Relaxed structures: GaAs0.375Sb0.625/In0.25Al0.75As on InP(001)

Each layer is strained to the substrate's lattice, and an alloy is one quasirandom cell.

A superlattice of the two layers (Al17As35Ga24In7Sb13), relaxed in r2SCAN:
96
Lattice="8.3226 0 0 0 8.3226 0 0 0 34.8891" pbc="T T T"
Ga 0.064 0 0.828
Ga 4.101 0.032 0.807
Ga 4.101 4.133 0.845
Ga 0.063 4.162 0.837
As 2.094 0.017 2.254
Sb 6.23 0.016 2.33
As 2.087 4.146 2.269
Sb 6.237 4.147 2.347
Ga 2.139 6.245 3.639
Ga 2.083 2.079 3.705
Ga 6.242 2.078 3.909
Ga 6.144 6.247 3.851
As 0.039 2.08 5.191
As 4.12 2.081 5.183
Sb 0.03 6.246 5.242
As 4.097 6.244 5.181
Ga 4.13 0.004 6.564
Ga 4.13 4.16 6.564
Ga 0.014 0.126 6.68
Ga 0.015 4.038 6.68
Sb 2.109 0.043 8.207
Sb 6.202 0.039 8.197
Sb 2.11 4.121 8.211
Sb 6.201 4.125 8.201
Ga 2.076 6.247 9.701
Ga 6.247 6.246 9.747
Ga 2.185 2.078 9.825
Ga 6.127 2.079 9.86
Sb 0.028 2.081 11.323
As 4.123 2.073 11.307
Sb 0.037 6.247 11.318
Sb 4.129 6.253 11.292
Ga 4.074 0.107 12.792
Ga 4.069 4.058 12.751
Ga 0.115 0.005 12.913
Ga 0.115 4.163 12.904
As 2.137 0.037 14.335
Sb 6.215 0.041 14.317
As 2.154 4.137 14.302
Sb 6.194 4.131 14.275
Ga 2.217 6.235 15.678
Ga 2.122 2.103 15.776
Ga 6.086 6.232 15.79
Ga 6.23 2.105 15.905
Sb 0.007 6.153 17.117
As 0.028 2.179 17.169
As 4.156 2.083 17.267
As 4.138 6.242 17.271
Al 4.173 4.15 18.648
Al 4.178 0.01 18.652
In 8.3 0.075 18.704
Al 8.309 4.072 18.713
As 2.095 4.138 19.982
As 2.194 0.012 20.065
As 6.224 4.133 20.11
As 6.127 0.017 20.193
Al 6.227 6.224 21.513
In 2.117 2.096 21.609
Al 6.208 2.089 21.577
In 2.096 6.218 21.568
As 8.22 2.077 23.037
As 4.286 6.228 23.025
As 8.202 6.239 22.995
As 4.271 2.086 23.099
Al 4.209 4.182 24.398
Al 8.272 4.176 24.38
Al 4.213 8.294 24.402
Al 8.275 8.302 24.384
As 2.087 4.259 25.669
As 2.08 8.221 25.694
As 6.234 4.163 25.802
As 6.248 8.317 25.826
In 2.105 2.092 27.176
Al 6.232 2.093 27.168
Al 2.099 6.225 27.164
Al 6.233 6.226 27.169
As 8.31 6.143 28.492
As 8.211 2.174 28.589
As 4.187 6.241 28.578
As 4.289 2.077 28.67
Al 4.223 4.179 29.994
Al 8.264 4.186 29.99
Al 4.23 8.301 30.002
In 8.253 8.293 30.003
As 2.079 4.17 31.216
As 2.181 8.315 31.314
As 6.245 4.185 31.488
As 6.141 8.301 31.587
In 2.077 2.108 32.812
In 2.105 6.216 32.841
Al 6.231 2.102 32.903
Al 6.223 6.222 32.951
As 4.211 2.104 34.327
As 8.262 2.085 34.337
As 8.274 6.238 34.348
As 4.215 6.222 34.392
